Relaxed crystal structures

Au2SnO3 (P212121), relaxed in HSE06:
{"group": "P2_12_12_1", "cell": {"a": 5.424, "b": 6.708, "c": 10.957}, "sites": [["Au", "4a", 0.0599, 0.1476, 0.2643], ["Au", "4a", 0.1845, 0.1366, 0.6352], ["Sn", "4a", 0.0385, 0.6205, 0.5611], ["O", "4a", 0.1008, 0.8675, 0.9888], ["O", "4a", 0.1202, 0.3583, 1.0053], ["O", "4a", 0.0708, 0.6514, 0.7368]]}

Au2GeO3 (P212121), relaxed in HSE06:
{"group": "P2_12_12_1", "cell": {"a": 5.307, "b": 6.685, "c": 11.001}, "sites": [["Au", "4a", -0.0918, -0.1363, 0.2359], ["Au", "4a", 0.1583, 0.1313, 0.6374], ["Ge", "4a", -0.0524, 0.6355, 0.5531], ["O", "4a", 0.1726, 0.9001, 0.9785], ["O", "4a", 0.263, 0.3318, 0.9772], ["O", "4a", 0.0344, 0.6607, 0.7072]]}

Au2SiO3 (P212121), relaxed in HSE06:
{"group": "P2_12_12_1", "cell": {"a": 5.189, "b": 6.832, "c": 10.896}, "sites": [["Au", "4a", -0.139, -0.1415, 0.2366], ["Au", "4a", 0.1926, 0.1301, 0.6419], ["Si", "4a", -0.0807, 0.6433, 0.5512], ["O", "4a", 0.1506, 0.919, 0.9803], ["O", "4a", 0.3191, 0.289, 0.9805], ["O", "4a", -0.0134, 0.672, 0.6975]]}

Na2GeO3 (P212121), relaxed in HSE06:
{"group": "P2_12_12_1", "cell": {"a": 4.445, "b": 7.354, "c": 10.497}, "sites": [["Na", "4a", 0.0299, 0.0994, 0.2567], ["Na", "4a", -0.0818, 0.1311, 0.5806], ["Ge", "4a", 0.0054, 0.6351, 0.5698], ["O", "4a", 0.1624, 0.9301, 0.9655], ["O", "4a", 0.1961, 0.6424, 0.7118], ["O", "4a", 0.2501, 0.3242, 0.9351]]}
